Relaxed structures from a DFT study of Hacac adsorbed on Al/Co-terminated CoAl(110)

They can include metastable forms and reference structures, such as a clean host or a free molecule. Learned potentials proposed many of the starting structures, and made any amorphous part.

A slab (Al32C5Co32H8O2), relaxed in rev-vdW-DF2 with the first 32 atoms held:
79
Lattice="9.8332 0 0 -3.2777 9.2708 0 0 0 22.5" pbc="T T F"
Al 0 0 6
Co 2.458 0 6
Al 4.917 0 6
Co 7.375 0 6
Co -0.819 2.318 6
Al 1.639 2.318 6
Co 4.097 2.318 6
Al 6.555 2.318 6
Al -1.639 4.635 6
Co 0.819 4.635 6
Al 3.278 4.635 6
Co 5.736 4.635 6
Co -2.458 6.953 6
Al 0 6.953 6
Co 2.458 6.953 6
Al 4.917 6.953 6
Co 0.819 1.159 8.007
Al 3.278 1.159 8.007
Co 5.736 1.159 8.007
Al 8.194 1.159 8.007
Al 0 3.477 8.007
Co 2.458 3.477 8.007
Al 4.917 3.477 8.007
Co 7.375 3.477 8.007
Co -0.819 5.794 8.007
Al 1.639 5.794 8.007
Co 4.097 5.794 8.007
Al 6.555 5.794 8.007
Al -1.639 8.112 8.007
Co 0.819 8.112 8.007
Al 3.278 8.112 8.007
Co 5.736 8.112 8.007
Al 0.01 0.015 10.021
Co 2.456 0 9.989
Al 4.912 0.001 10.014
Co -0.811 2.317 9.987
Al 1.638 2.319 9.99
Co 4.083 2.317 9.972
Al 6.556 2.311 9.969
Al -1.628 4.637 10.022
Co 0.828 4.632 9.992
Al 3.278 4.637 10.047
Co 5.735 4.654 10.036
Co 2.477 6.939 10.028
Al 4.9 6.93 10.046
Al -0.001 6.954 9.985
Co 7.349 6.965 10.032
Co 4.122 9.255 10.04
Co 0.859 1.202 11.921
Co 5.718 1.238 11.89
Co 2.405 3.425 11.933
Co 7.353 3.404 11.894
Co -0.755 5.831 11.914
Co 0.788 8.068 11.921
Al 4.877 3.47 12.034
Co 5.769 8.029 12.002
Al 3.298 1.128 12.137
Al 8.222 1.185 12.142
Al 1.653 5.768 12.121
Al -1.626 8.127 12.126
Al 3.169 8.16 12.103
Al -0.039 3.493 12.157
Co 4.135 5.791 12.162
Al 6.691 5.759 12.186
O 4.537 8.88 13.351
C 5.273 7.803 13.904
C 4.337 6.651 14.007
H 6.582 4.326 14.086
C 4.814 5.307 14.072
O 6.278 5.275 14.16
H 3.412 6.863 14.567
H 4.481 3.282 14.812
H -3.133 9.119 14.829
C 4.187 4.321 15.028
H 3.092 4.377 14.958
C 6.148 8.197 15.063
H 6.867 7.4 15.293
H 5.524 8.37 15.96
H 4.502 4.561 16.059

A slab (Al32C5Co32H8O2), relaxed in rev-vdW-DF2 with the first 32 atoms held:
79
Lattice="9.8332 0 0 -3.2777 9.2708 0 0 0 22.5" pbc="T T F"
Al 0 0 6
Co 2.458 0 6
Al 4.917 0 6
Co 7.375 0 6
Co -0.819 2.318 6
Al 1.639 2.318 6
Co 4.097 2.318 6
Al 6.555 2.318 6
Al -1.639 4.635 6
Co 0.819 4.635 6
Al 3.278 4.635 6
Co 5.736 4.635 6
Co -2.458 6.953 6
Al 0 6.953 6
Co 2.458 6.953 6
Al 4.917 6.953 6
Co 0.819 1.159 8.007
Al 3.278 1.159 8.007
Co 5.736 1.159 8.007
Al 8.194 1.159 8.007
Al 0 3.477 8.007
Co 2.458 3.477 8.007
Al 4.917 3.477 8.007
Co 7.375 3.477 8.007
Co -0.819 5.794 8.007
Al 1.639 5.794 8.007
Co 4.097 5.794 8.007
Al 6.555 5.794 8.007
Al -1.639 8.112 8.007
Co 0.819 8.112 8.007
Al 3.278 8.112 8.007
Co 5.736 8.112 8.007
Al 4.916 0.001 9.99
Co 7.361 -0.001 9.972
Co -0.82 2.336 10.036
Al 1.651 2.318 10.021
Co 4.106 2.314 9.993
Al 6.556 2.318 10.047
Co 0.794 4.647 10.032
Al 3.277 4.636 9.985
Co 5.756 4.621 10.029
Al 8.178 4.612 10.047
Co -2.433 6.936 10.04
Al 0.011 6.968 10.021
Co 2.457 6.953 9.989
Al 4.912 6.953 10.014
Co -0.811 9.269 9.987
Al 6.557 9.263 9.969
Co 0.799 1.085 11.894
Co 5.684 1.107 11.933
Co 2.524 3.512 11.914
Co 4.067 5.749 11.921
Co 0.859 8.154 11.921
Co 5.719 8.19 11.891
Al 8.155 1.15 12.034
Co -0.785 5.711 12.003
Al 4.932 3.449 12.121
Al 1.653 5.809 12.125
Al 6.448 5.841 12.103
Al -1.611 8.136 12.143
Al 3.299 8.08 12.137
Al 3.24 1.174 12.157
Al 0.137 3.44 12.185
Co 7.414 3.471 12.163
O -2.018 6.558 13.353
C -1.28 5.481 13.904
C 7.617 4.328 14.008
H 0.031 2.004 14.08
C 8.096 2.985 14.072
O -0.273 2.953 14.157
H 6.693 4.537 14.57
H 7.768 0.958 14.813
H 0.145 6.796 14.833
C 7.472 1.997 15.028
H 6.377 2.05 14.959
C -0.405 5.872 15.064
H 0.315 5.076 15.291
H -1.028 6.041 15.962
H 7.787 2.237 16.059

A slab (Al32C5Co32H8O2), relaxed in rev-vdW-DF2 with the first 32 atoms held:
79
Lattice="9.8332 0 0 -3.2777 9.2708 0 0 0 22.5" pbc="T T F"
Al 0 0 6
Co 2.458 0 6
Al 4.917 0 6
Co 7.375 0 6
Co -0.819 2.318 6
Al 1.639 2.318 6
Co 4.097 2.318 6
Al 6.555 2.318 6
Al -1.639 4.635 6
Co 0.819 4.635 6
Al 3.278 4.635 6
Co 5.736 4.635 6
Co -2.458 6.953 6
Al 0 6.953 6
Co 2.458 6.953 6
Al 4.917 6.953 6
Co 0.819 1.159 8.007
Al 3.278 1.159 8.007
Co 5.736 1.159 8.007
Al 8.194 1.159 8.007
Al 0 3.477 8.007
Co 2.458 3.477 8.007
Al 4.917 3.477 8.007
Co 7.375 3.477 8.007
Co -0.819 5.794 8.007
Al 1.639 5.794 8.007
Co 4.097 5.794 8.007
Al 6.555 5.794 8.007
Al -1.639 8.112 8.007
Co 0.819 8.112 8.007
Al 3.278 8.112 8.007
Co 5.736 8.112 8.007
Al 0.014 0.02 10.009
Co 2.463 0 9.981
Al 4.919 0 10.015
Co -0.811 2.317 9.993
Al 1.648 2.316 9.993
Co 4.095 2.322 9.983
Al 6.564 2.314 9.987
Al -1.628 4.63 10.016
Co 0.826 4.62 9.981
Al 3.287 4.636 10.05
Co 5.724 4.642 10.011
Al -0.003 6.941 9.987
Al 4.898 6.934 10.046
Co 2.484 6.957 10.046
Co 7.354 6.966 10.015
Co 4.12 9.244 10.061
Co 0.871 1.191 11.917
Co 5.746 1.203 11.894
Co 2.443 3.413 11.939
Co 7.371 3.436 11.927
Co -0.784 5.798 11.937
Co 0.786 8.063 11.902
Al 1.642 5.744 12.026
Co 5.824 8.061 11.964
Al 3.316 1.119 12.136
Al 8.215 1.179 12.135
Al -0.015 3.473 12.148
Al 4.912 3.461 12.101
Al 6.632 5.718 12.063
Al -1.603 8.107 12.099
Co 4.136 5.8 12.168
Al 3.165 8.192 12.324
O 4.721 8.776 13.43
C 5.584 7.796 13.912
C 5.012 6.433 13.968
C 3.598 6.143 14.086
H 1.857 7.143 14.235
O 2.821 7.362 14.301
H 5.674 5.724 14.485
H 2.123 4.732 14.843
H -2.896 9.236 14.761
H 3.801 4.171 14.935
C 3.157 5.056 15.039
C 6.519 8.247 14.998
H -2.487 7.533 15.122
H 5.968 8.307 15.955
H 3.218 5.428 16.078

A slab (Al32C5Co32H8O2), relaxed in rev-vdW-DF2 with the first 32 atoms held:
79
Lattice="9.8332 0 0 -3.2777 9.2708 0 0 0 22.5" pbc="T T F"
Al 0 0 6
Co 2.458 0 6
Al 4.917 0 6
Co 7.375 0 6
Co -0.819 2.318 6
Al 1.639 2.318 6
Co 4.097 2.318 6
Al 6.555 2.318 6
Al -1.639 4.635 6
Co 0.819 4.635 6
Al 3.278 4.635 6
Co 5.736 4.635 6
Co -2.458 6.953 6
Al 0 6.953 6
Co 2.458 6.953 6
Al 4.917 6.953 6
Co 0.819 1.159 8.007
Al 3.278 1.159 8.007
Co 5.736 1.159 8.007
Al 8.194 1.159 8.007
Al 0 3.477 8.007
Co 2.458 3.477 8.007
Al 4.917 3.477 8.007
Co 7.375 3.477 8.007
Co -0.819 5.794 8.007
Al 1.639 5.794 8.007
Co 4.097 5.794 8.007
Al 6.555 5.794 8.007
Al -1.639 8.112 8.007
Co 0.819 8.112 8.007
Al 3.278 8.112 8.007
Co 5.736 8.112 8.007
Al 4.935 0.009 10.018
Al 9.824 0.014 9.997
Al 1.629 2.322 9.997
Co 4.111 2.304 9.995
Al 6.557 2.311 10.037
Co 9.002 2.334 9.998
Co 0.803 4.645 10.008
Al 3.284 4.623 9.999
Co 5.748 4.616 9.995
Al 4.926 6.939 9.998
Co -2.437 6.965 10.023
Al 0.001 6.951 10.012
Co 2.462 6.963 10.001
Co -0.813 9.246 10.024
Co 4.078 9.265 10.02
Al -1.637 4.649 10.05
Co 0.8 1.188 11.919
Co 2.462 3.457 11.923
Co 4.134 5.743 11.911
Co 5.737 8.108 11.89
Al 3.216 1.16 12.029
Co 7.357 3.47 11.97
Co -0.727 5.862 12.014
Co 0.919 8.066 11.967
Co 5.691 1.087 12.099
Al 8.193 1.158 12.086
Al 4.905 3.432 12.136
Al 0 3.5 12.135
Al 1.738 5.753 12.066
Al 6.555 5.795 12.098
Al 3.364 8.023 12.224
Al -1.748 8.187 12.205
O -0.884 7.275 13.603
C 0.818 9.014 13.777
C 0.464 7.593 13.871
C 5.442 0.378 13.981
H 3.276 0.418 14.112
O 3.159 8.545 14.187
H 4.027 8.959 14.397
H 0.734 5.631 14.729
C 1.019 6.674 14.936
H 2.106 6.741 15.034
H 4.766 2.108 15.076
C 5.541 1.332 15.156
H 6.515 1.843 15.172
H 0.563 6.957 15.902
H 5.396 0.788 16.109

A slab (Al32C5Co32H8O2), relaxed in rev-vdW-DF2 with the first 32 atoms held:
79
Lattice="9.8332 0 0 -3.2777 9.2708 0 0 0 22.5" pbc="T T F"
Al 0 0 6
Co 2.458 0 6
Al 4.917 0 6
Co 7.375 0 6
Co -0.819 2.318 6
Al 1.639 2.318 6
Co 4.097 2.318 6
Al 6.555 2.318 6
Al -1.639 4.635 6
Co 0.819 4.635 6
Al 3.278 4.635 6
Co 5.736 4.635 6
Co -2.458 6.953 6
Al 0 6.953 6
Co 2.458 6.953 6
Al 4.917 6.953 6
Co 0.819 1.159 8.007
Al 3.278 1.159 8.007
Co 5.736 1.159 8.007
Al 8.194 1.159 8.007
Al 0 3.477 8.007
Co 2.458 3.477 8.007
Al 4.917 3.477 8.007
Co 7.375 3.477 8.007
Co -0.819 5.794 8.007
Al 1.639 5.794 8.007
Co 4.097 5.794 8.007
Al 6.555 5.794 8.007
Al -1.639 8.112 8.007
Co 0.819 8.112 8.007
Al 3.278 8.112 8.007
Co 5.736 8.112 8.007
Al 4.92 0.002 10.036
Al 1.643 2.333 9.979
Co 4.111 2.32 9.98
Co 9.008 2.308 10.027
Co 0.813 4.647 9.991
Co 5.749 4.623 9.993
Al 3.269 4.651 10.01
Co -2.452 6.935 9.986
Al 0 6.949 10.007
Al 4.91 6.938 9.984
Co 2.46 6.969 10.016
Al -3.27 9.258 10.001
Co -0.816 9.268 9.976
Co 7.359 0.001 10.073
Al 6.56 2.313 10.058
Al 8.189 4.623 10.054
Co 0.898 1.179 11.882
Co 2.424 3.48 11.919
Co 4.101 5.838 11.933
Co 5.73 8.027 11.874
Co 0.801 8.091 11.925
Al 3.256 1.176 12.048
Co -0.801 5.824 11.957
Al 8.332 1.097 12.108
Co 5.624 1.193 12.088
Co 7.321 3.413 12.094
Al -0.011 3.511 12.085
Al 4.834 3.531 12.054
Al 6.57 5.756 12.136
Al -1.663 8.114 12.109
Al 1.661 5.801 12.161
Al 3.283 8.136 12.357
O 8.415 1.448 13.911
C 6.119 2.102 13.936
C 5.662 0.722 14.018
C 7.529 2.553 13.965
H 7.536 0.174 14.324
O 3.374 8.932 14.251
H 5.414 2.818 14.385
H 0.757 8.702 14.655
H 3.678 1.177 14.773
C 4.466 0.417 14.892
H -0.92 3.896 14.95
C 7.894 3.51 15.082
H 7.204 4.364 15.121
H 4.785 0.407 15.95
H 7.851 2.97 16.047
